Relaxed point defects in NbMg2N3 (C2/m)

Each is one defect in a periodic cell, named by the atoms that it adds and removes. Nearby atoms may have rearranged, and its site needn't be the most stable one. Unless it was free, the lattice is the bulk crystal's, which may come from another functional.

One N vacancy (Mg32N47Nb16), relaxed in r2SCAN:
95
Lattice="3.584 0 -10.0752 -5.3562 -9.262 0.0079 0 18.5239 0" pbc="T T T"
Mg -1.769 -4.635 -10.066
Mg 0.898 -0.012 -10.06
Mg -1.754 4.621 -10.058
Mg 0.897 9.283 -10.056
Nb 3.451 16.84 -10.074
Nb -1.588 1.577 -9.999
Nb 1.069 3.116 -10
Nb 1.097 12.324 -10.032
N -0.842 -3.044 -8.88
N 1.833 -1.596 -8.891
N -0.943 0.025 -8.851
N 1.869 1.616 -8.866
N -0.85 3.028 -8.853
N -0.864 6.245 -8.894
N 1.836 7.669 -8.9
N 1.798 10.884 -8.859
N 1.707 13.853 -8.855
N 1.744 4.606 -8.847
N -0.94 9.317 -8.841
Mg -0.016 -1.503 -7.58
Mg 2.672 6.141 -7.595
Mg -0.007 7.756 -7.586
Mg 2.649 15.399 -7.571
Mg -2.698 -6.137 -7.455
Mg 0.028 1.518 -7.485
Mg -2.665 3.121 -7.492
Mg 0.002 4.646 -7.542
Mg -2.666 9.278 -7.525
Mg 2.683 9.271 -7.542
Mg 0.03 10.76 -7.487
Mg 0.03 13.944 -7.499
N -1.718 -4.602 -6.23
N -1.812 -1.605 -6.223
N 0.956 -0.023 -6.237
N -1.824 1.599 -6.198
N 0.855 3.045 -6.197
N -1.724 4.664 -6.234
N 0.868 6.245 -6.236
N -1.813 7.663 -6.224
N 0.957 9.24 -6.237
N -1.821 10.874 -6.196
N 0.845 12.307 -6.21
N 0.871 15.508 -6.23
Nb -1.05 -3.065 -5.083
Nb -1.049 6.199 -5.094
Nb 1.633 7.7 -5.107
Nb 1.634 16.972 -5.107
Mg -0.89 0.004 -5.025
Nb -3.414 1.556 -4.954
Nb -0.737 3.08 -4.954
Mg -3.567 4.634 -5.016
Mg 1.783 4.636 -5.022
Mg -0.889 9.269 -5.025
Nb -0.733 12.334 -4.957
Nb -3.419 -7.69 -4.928
N 0.043 -1.592 -3.852
N 0.043 7.671 -3.854
N -2.651 -6.235 -3.807
N -2.639 -3.035 -3.846
N -2.734 0.035 -3.813
N 0.034 1.613 -3.825
N -2.647 3.03 -3.822
N -0.059 4.608 -3.815
N -2.634 6.229 -3.849
N -2.733 9.294 -3.807
N 0.033 10.871 -3.824
N -0.057 13.872 -3.815
Mg -1.807 -1.507 -2.554
Mg 0.867 6.148 -2.56
Mg -1.797 7.76 -2.567
Mg 0.878 15.401 -2.568
Mg -1.789 -4.624 -2.518
Mg -1.784 1.529 -2.486
Mg -4.432 3.124 -2.472
Mg -1.785 4.631 -2.523
Mg 0.895 9.261 -2.522
Mg -1.754 10.77 -2.469
Mg 0.899 18.503 -2.528
Mg -4.447 -6.145 -2.434
N -3.52 -4.61 -1.178
N -3.602 -1.605 -1.188
N -0.831 0.001 -1.211
N -3.609 1.589 -1.159
N -0.931 3.045 -1.152
N -3.5 4.649 -1.189
N -0.938 6.243 -1.186
N -3.603 7.652 -1.187
N -0.832 9.241 -1.197
N -0.918 12.298 -1.176
N -0.915 15.495 -1.198
N -3.624 10.875 -1.12
Nb -2.759 6.217 -0.111
Nb -0.141 7.75 -0.053
Nb -5.323 -7.882 -0.019
Nb -2.86 -3.076 -0.044
